Relaxed point defects in InGeF7 (P21)

Each is one defect in a periodic cell, named by the atoms that it adds and removes. Nearby atoms may have rearranged, and its site needn't be the most stable one. Unless it was free, the lattice is the bulk crystal's, which may come from another functional.

In in place of one F atom (F55Ge8In9, charge +3, atomic moments summing to 0.9 μB), loosely relaxed in r2SCAN:
72
Lattice="-3.7136 5.2556 -7.3823 -3.7136 -5.2556 -7.3823 -11.0177 0 0.6179" pbc="T T T"
Ge -9.637 -1.392 -12.585
F -11.222 -0.484 -12.462
F -8.72 0.145 -12.474
F -16.729 -0.384 -12.379
Ge -15.217 -1.403 -12.255
F -14.119 0.068 -12.148
F -6.684 1.396 -11.162
F -9.751 -1.536 -10.79
F -12.401 1.657 -10.786
F -15.396 -1.365 -10.459
F -8.434 0.31 -9.629
F -7.992 2.836 -9.457
F -11.473 -0.161 -9.351
F -5.97 -0.177 -9.381
Ge -6.965 1.34 -9.378
F -13.949 0.354 -9.195
F -5.414 2.323 -9.249
F -13.517 -2.418 -9.089
F -5.484 -2.958 -9.032
F -10.936 -2.965 -8.934
F -8.068 -2.499 -8.897
Ge -12.448 1.309 -8.936
F -10.868 2.288 -8.872
F -13.375 2.899 -8.928
In -9.754 -1.195 -8.743
In -9.636 4.057 -8.592
In -15.219 -1.217 -8.239
In -15.325 4.006 -8.009
F -7.119 1.258 -7.591
F -4.109 -4.812 -7.495
F -7.118 -4.306 -7.465
F -4.025 0.36 -7.491
F -9.686 -4.704 -7.337
F -9.49 0.203 -7.289
F -12.555 -4.084 -7.201
F -12.427 1.09 -7.201
F -11.538 -1.384 -6.966
F -5.961 -1.353 -7.034
F -8.738 3.268 -6.956
F -5.916 3.805 -6.99
F -14.409 -2.247 -6.634
F -14.316 2.923 -6.64
F -11.352 3.768 -6.639
In -3.255 -3.88 -5.906
In -3.244 1.327 -5.873
In -8.712 1.504 -5.879
In -8.724 -4.184 -5.65
F -9.864 -2.348 -5.43
F -7.168 -2.784 -5.34
Ge -6.011 -1.318 -5.283
F -7.617 -0.308 -5.345
Ge -11.532 -1.369 -5.2
F -6.915 2.32 -5.169
F -5.005 0.152 -5.063
F -4.432 2.897 -5.06
F -12.379 -2.939 -5.02
F -4.641 -2.425 -4.991
F -10.432 0.095 -5.004
F -13.038 -0.418 -4.931
F -12.452 2.298 -4.813
F -9.994 2.79 -4.725
F -3.114 1.515 -3.608
F -6.405 -1.338 -3.471
F -11.233 -1.541 -3.411
In -8.931 -1.192 -3.434
F -8.619 1.179 -3.36
F -4.72 0.261 -2.193
F -2.206 -0.209 -2.086
F -10.237 0.199 -1.773
Ge -3.253 1.289 -1.842
F -7.799 -0.259 -1.625
Ge -8.801 1.379 -1.545

In in place of one Ge atom (F56Ge7In9, charge -1), loosely relaxed in r2SCAN:
72
Lattice="-3.7136 5.2556 -7.3823 -3.7136 -5.2556 -7.3823 -11.0177 0 0.6179" pbc="T T T"
F -11.313 -0.355 -12.639
Ge -9.751 -1.298 -12.55
F -8.774 0.234 -12.468
Ge -15.251 -1.301 -12.253
F -16.846 -0.417 -12.338
F -14.288 0.235 -12.164
F -6.805 1.283 -11.029
F -9.909 -1.302 -10.759
F -12.189 1.298 -10.764
F -15.438 -1.307 -10.444
F -7.939 -2.424 -9.362
F -8.435 0.242 -9.433
F -5.956 -0.26 -9.306
F -7.957 2.79 -9.342
F -5.364 -2.963 -9.164
F -13.906 0.297 -9.2
Ge -6.95 1.275 -9.234
F -13.372 -2.417 -9.072
F -11.431 -0.225 -9.103
F -5.42 2.246 -9.105
F -10.777 -3.09 -8.99
Ge -12.397 1.307 -8.977
F -13.375 2.819 -9.048
F -10.836 2.269 -8.868
In -9.644 4.024 -8.558
In -9.72 -1.287 -8.49
In -15.121 -1.234 -8.264
In -15.152 4.008 -8.288
F -4.011 -4.951 -7.493
F -7.005 -4.047 -7.489
F -4.065 0.363 -7.538
F -7.049 1.166 -7.468
F -9.54 -4.912 -7.175
F -12.46 -4.084 -7.245
F -9.561 0.34 -7.169
F -12.477 1.151 -7.22
F -8.783 -2.285 -6.971
F -11.351 -1.581 -6.985
F -8.884 2.996 -6.951
F -5.926 -1.416 -6.936
F -5.947 3.837 -6.923
F -14.416 -2.33 -6.689
F -14.423 2.957 -6.68
F -11.439 3.824 -6.635
In -3.324 -3.886 -5.874
In -3.347 1.416 -5.894
In -8.793 -3.852 -5.576
In -8.806 1.412 -5.585
Ge -6.024 -1.3 -5.179
F -7.584 -0.357 -5.25
F -6.943 -2.874 -5.116
F -5.081 0.251 -5.086
F -6.982 2.397 -5.121
F -4.502 -2.287 -4.97
In -11.531 -1.273 -4.983
F -13.367 -0.333 -4.972
F -4.512 2.974 -4.962
F -12.54 -3.075 -4.829
F -10.492 0.486 -4.776
F -12.502 2.396 -4.828
F -9.798 -2.328 -4.636
F -9.991 3.035 -4.643
F -3.033 1.359 -3.665
F -6.177 -1.305 -3.375
F -8.494 1.333 -3.398
F -11.786 -1.384 -2.919
F -4.707 0.305 -2.094
F -2.261 -0.21 -1.89
Ge -3.212 1.334 -1.87
F -10.193 0.315 -1.821
F -7.747 -0.283 -1.671
Ge -8.68 1.303 -1.609
